Relaxed structures: Pm-3m TiIr3(111) on P-31m SrSb2O6(11-20)

2 cells of TiIr3(111) on 1 of SrSb2O6(11-20), with [10-1] along [0001]; the film is strained by −1.6% and −2.7% in the plane and +1.0% along its normal. The learned potential PET-MAD placed the film on the substrate, for up to three pairs of terminations. DFT then relaxed up to 6 Å on each side of the interface, with the rest of the substrate held and the rest of the film rigid, and the same atoms of each slab alone.

The interface (36 Ir, 42 O, 14 Sb, 7 Sr and 12 Ti atoms), relaxed in r2SCAN+rVV10:
111
Lattice="5.3474 0 0 0 9.1558 0 0 0 44.8" pbc="T T F"
O 1.588 1.703 7.017
O 1.588 7.448 7.014
O 1.15 4.577 7.598
Sr 0.118 9.154 8.029
Sb 2.303 3.039 8.08
Sb 2.304 6.115 8.078
O 3.579 4.576 8.344
O 3.697 1.841 9.006
O 3.698 7.312 9.005
O 1.461 2.849 9.841
O 1.457 6.308 9.835
O 1.571 -0.001 10.048
Sr 5.216 4.577 10.602
Sb 2.681 1.53 10.704
Sb 2.68 7.623 10.702
O 3.814 9.153 11.305
O 3.788 2.849 11.703
O 3.786 6.303 11.702
O 1.566 1.726 12.357
O 1.566 7.43 12.357
O 1.566 4.578 12.703
Sr 0 0 13.353
Sb 2.674 3.052 13.353
Sb 2.674 6.104 13.353
O 3.781 4.578 14.004
O 3.781 1.726 14.349
O 3.781 7.43 14.349
O 1.566 2.852 15
O 1.566 6.303 15
O 1.566 0 15.346
Sb 2.674 1.526 15.996
Sr 0 4.578 15.996
Sb 2.674 7.63 15.996
O 3.781 0 16.647
O 3.781 2.852 16.992
O 3.781 6.303 16.992
O 1.566 1.726 17.643
O 1.566 7.43 17.643
O 1.566 4.578 17.989
Sr 0 0 18.639
Sb 2.674 3.052 18.639
Sb 2.674 6.104 18.639
O 3.781 4.578 19.29
O 3.723 1.697 19.649
O 3.733 7.459 19.643
O 1.55 2.91 20.29
O 1.552 6.262 20.277
O 1.428 0.005 20.738
Sb 2.609 1.576 21.294
Sb 2.61 7.603 21.274
Sr 0.024 4.6 21.531
O 3.638 0.008 21.895
O 3.858 2.736 22.363
O 3.835 6.469 22.377
O 1.551 1.837 22.914
O 1.495 7.24 22.855
Sr 0.119 9.081 23.317
O 1.709 4.536 23.453
Sb 2.74 6.134 24.044
Sb 2.81 2.993 24.076
O 4.12 4.678 24.403
O 4.215 7.976 25.177
O 0.124 1.127 25.315
Ti 4.157 0.255 26.534
Ir 2.755 7.123 26.49
Ir 2.823 2.554 26.595
Ir 4.184 4.792 26.618
Ir 1.469 0.297 26.691
Ir 0.156 2.563 26.707
Ir 0.112 7.124 26.662
Ti 1.432 4.838 26.775
Ir 2.815 4.096 28.827
Ir 1.487 6.378 28.804
Ti 4.161 6.369 28.821
Ir 2.826 8.65 28.809
Ir 0.138 8.666 28.845
Ti 1.476 1.798 28.867
Ir 4.144 1.804 28.864
Ir 0.138 4.107 28.862
Ir 0.155 1.028 31.073
Ir 2.827 1.031 31.071
Ir 1.489 3.33 31.082
Ti 4.163 3.324 31.102
Ir 0.164 5.626 31.095
Ir 2.83 5.619 31.078
Ti 1.501 7.907 31.088
Ir 4.169 7.905 31.082
Ir 1.49 0.28 33.321
Ti 4.164 0.279 33.321
Ir 0.153 2.567 33.321
Ir 2.828 2.568 33.321
Ti 1.49 4.857 33.321
Ir 4.164 4.858 33.321
Ir 0.154 7.146 33.321
Ir 2.827 7.145 33.321
Ir 2.825 4.105 35.55
Ir 0.152 8.683 35.55
Ti 1.491 1.815 35.607
Ir 4.166 1.81 35.553
Ir 0.159 4.106 35.551
Ir 1.492 6.388 35.553
Ti 4.164 6.393 35.607
Ir 2.833 8.684 35.551
Ti 4.167 3.347 37.651
Ti 1.493 7.925 37.651
Ir 0.173 1.069 37.755
Ir 2.82 1.066 37.757
Ir 1.493 3.338 37.755
Ir 0.146 5.644 37.757
Ir 2.847 5.647 37.755
Ir 4.167 7.916 37.755

The strained slab of Pm-3m TiIr3(111) alone (36 Ir and 12 Ti atoms), relaxed in r2SCAN+rVV10:
48
Lattice="5.3474 0 0 0 9.1558 0 0 0 25.6" pbc="T T F"
Ir 1.477 0.285 7.255
Ti 4.151 0.271 7.287
Ir 0.159 2.542 7.252
Ir 2.795 2.543 7.252
Ti 1.477 4.848 7.287
Ir 4.151 4.863 7.255
Ir 0.122 7.121 7.252
Ir 2.832 7.12 7.252
Ti 1.477 1.8 9.42
Ir 4.151 1.796 9.439
Ir 0.146 4.093 9.441
Ir 2.808 4.093 9.441
Ir 1.477 6.374 9.439
Ti 4.151 6.378 9.42
Ir 0.134 8.671 9.441
Ir 2.819 8.671 9.441
Ir 0.139 1.045 11.668
Ir 2.815 1.045 11.668
Ir 1.477 3.334 11.671
Ti 4.151 3.336 11.705
Ir 0.141 5.623 11.668
Ir 2.812 5.623 11.668
Ti 1.477 7.914 11.705
Ir 4.151 7.911 11.671
Ir 1.476 0.288 13.917
Ti 4.15 0.286 13.916
Ir 0.139 2.575 13.917
Ir 2.814 2.576 13.917
Ti 1.477 4.864 13.916
Ir 4.15 4.866 13.917
Ir 0.14 7.154 13.917
Ir 2.813 7.153 13.917
Ir 4.152 1.818 16.148
Ir 0.145 4.113 16.147
Ir 2.812 4.113 16.145
Ir 1.479 6.396 16.148
Ir 0.138 8.691 16.145
Ir 2.819 8.691 16.147
Ti 1.477 1.823 16.202
Ti 4.151 6.401 16.202
Ti 4.153 3.355 18.247
Ti 1.48 7.933 18.247
Ir 0.159 1.077 18.35
Ir 2.806 1.074 18.353
Ir 1.479 3.345 18.351
Ir 0.133 5.652 18.353
Ir 2.833 5.654 18.35
Ir 4.153 7.923 18.351
